Relaxed structures: In0.125Al0.5625Ga0.3125P/In0.5Al0.5As on AlAs(001)

Each layer is strained to the substrate's lattice, and an alloy is one quasirandom cell.

Bulk In0.125Al0.5625Ga0.3125P, strained in its (001) plane (9 Al, 5 Ga, 2 In and 16 P atoms), relaxed in r2SCAN+rVV10:
32
Lattice="8.0115 0 0 0 8.0115 0 0 0 10.6975" pbc="T T T"
Al 0.013 4.024 0.642
Al 3.993 4.024 0.644
In 0.018 7.995 0.644
Al 3.99 7.993 0.645
P 6.009 4.107 1.922
P 2.003 4.006 2.007
P 5.912 7.914 2.004
P 2.102 0 2.091
Al 2.018 2.015 3.37
In 5.992 2.022 3.366
Al 2.019 5.995 3.368
Ga 5.994 5.996 3.369
P 0 6.009 4.683
P 4.006 5.996 4.71
P 0.093 2.002 4.755
P 3.908 2.01 4.786
Ga 0.013 4.017 6.038
Al 3.993 4.016 6.041
Ga 0.012 8 6.043
Ga 3.992 7.997 6.049
P 5.999 4.005 7.329
P 6.009 0 7.358
P 2.015 4.017 7.356
P 2.001 8.002 7.386
Al 2.017 2.02 8.671
Ga 5.997 2.017 8.664
Al 2.014 5.994 8.665
Al 5.993 5.992 8.663
P 0 2.099 9.949
P 0.008 5.911 9.915
P 4.008 2.004 10.029
P 3.993 6.008 9.998

Bulk In0.5Al0.5As, strained in its (001) plane (In0.5Al0.5As), relaxed in r2SCAN+rVV10:
{"group": "C2", "cell": {"a": 11.33, "b": 11.33, "c": 12.151, "beta": 90.0}, "sites": [["Al", "4c", 0.1208, 0.625, 0.8707], ["Al", "4c", 0.1212, 0.625, 0.3792], ["Al", "4c", 0.125, 0.3792, 0.6205], ["Al", "4c", 0.125, 0.8708, 0.6209], ["As", "2a", 0, 0.2496, 0], ["As", "2a", 0, 0.7359, 0], ["As", "2b", 0, 0.2634, 0.5], ["As", "2b", 0, 0.7497, 0.5], ["As", "4c", 0.0067, 0.9935, 0.7402], ["As", "4c", 0.0069, 0.5072, 0.7406], ["As", "4c", 0.2363, 0.7504, 0.7498], ["As", "4c", 0.2429, 0.4929, 0.4908], ["As", "4c", 0.2433, 0.5064, 0.9904], ["As", "4c", 0.25, 0.7503, 0.269], ["In", "4c", 0.1249, 0.8705, 0.1292], ["In", "4c", 0.125, 0.3795, 0.1296], ["In", "4c", 0.1296, 0.1251, 0.3794], ["In", "4c", 0.1299, 0.125, 0.8705]]}

A superlattice of the two layers (26 Al, 24 As, 6 Ga, 16 In and 24 P atoms), relaxed in r2SCAN:
96
Lattice="8.0115 0 0 0 8.0115 0 0 0 34.2768" pbc="T T T"
In 0.014 7.968 0.624
Al 4 4.047 0.688
Al 0.008 4.054 0.659
Al 3.997 7.967 0.666
P 1.998 4.031 2.023
P 6.017 4.12 1.955
P 5.922 7.904 2.018
P 2.093 7.994 2.089
Al 2.016 2.014 3.361
In 5.998 2.019 3.371
Al 2.017 6.002 3.394
Ga 6 6.002 3.399
P 0.003 6.012 4.704
P 4.006 5.998 4.727
P 0.099 2.002 4.757
P 3.906 2.011 4.782
Ga 0.016 4.014 6.045
Al 3.993 4.013 6.047
Ga 0.016 8.004 6.048
Ga 3.992 8.002 6.054
P 6 4.002 7.334
P 6.013 0.002 7.358
P 2.016 4.015 7.363
P 2.001 8.004 7.387
Al 2.015 2.016 8.67
Ga 6 2.013 8.665
Al 2.014 5.997 8.663
Al 5.998 5.995 8.662
P 0.003 2.092 9.949
P 0.011 5.916 9.92
P 4.007 1.993 10.016
P 3.993 6.016 9.987
Al 0.019 4.019 11.33
Al 3.99 4.018 11.301
Al 3.989 7.995 11.342
In 0.025 7.998 11.355
P 5.993 4.094 12.574
P 2.025 3.996 12.674
P 5.908 7.914 12.703
P 2.112 0.007 12.803
In 5.974 2.036 14.047
Al 2.032 5.973 14.038
Ga 5.97 5.965 14.028
Al 2.04 2.035 14.078
P 8.004 5.917 15.293
P 0.087 2.091 15.415
P 4.004 5.98 15.407
P 3.921 2.016 15.531
Al 8.01 4.039 16.742
Al 4.001 4.033 16.791
Al 4.005 7.972 16.757
In 8.009 7.972 16.797
As 1.988 4.042 18.144
As 6.016 4.097 18.181
As 5.886 7.92 18.299
As 2.123 7.99 18.261
In 2.043 2.049 19.798
In 5.976 2.04 19.784
Al 5.975 5.97 19.753
In 2.038 5.975 19.857
As 7.878 6.006 21.25
As 0 1.999 21.364
As 4.146 5.892 21.365
As 4.014 2.11 21.48
Al 4.044 4.038 22.933
In 7.967 4.039 22.938
In 4.045 7.974 22.926
In 7.964 7.972 22.934
As 2.108 4.124 24.393
As 5.892 4.009 24.516
As 2 7.905 24.507
As 6.004 0.003 24.629
In 2.039 2.041 25.96
Al 5.975 2.036 25.962
Al 2.035 5.978 25.96
Al 5.977 5.981 25.964
As 8.01 5.89 27.314
As 7.9 2.118 27.421
As 4.009 6.015 27.426
As 4.122 1.996 27.532
Al 4.04 4.035 28.87
Al 7.968 4.038 28.894
Al 4.044 7.982 28.904
In 7.966 7.979 28.871
As 2.013 3.994 30.2
As 2.093 0.021 30.322
As 5.986 4.126 30.348
As 5.91 7.903 30.467
In 2.049 2.05 31.92
In 5.968 2.044 31.92
In 2.043 5.972 31.864
Al 5.966 5.975 31.944
As 7.943 5.896 33.352
As 0.004 2.115 33.491
As 4.069 5.993 33.488
As 4.009 2.012 33.626
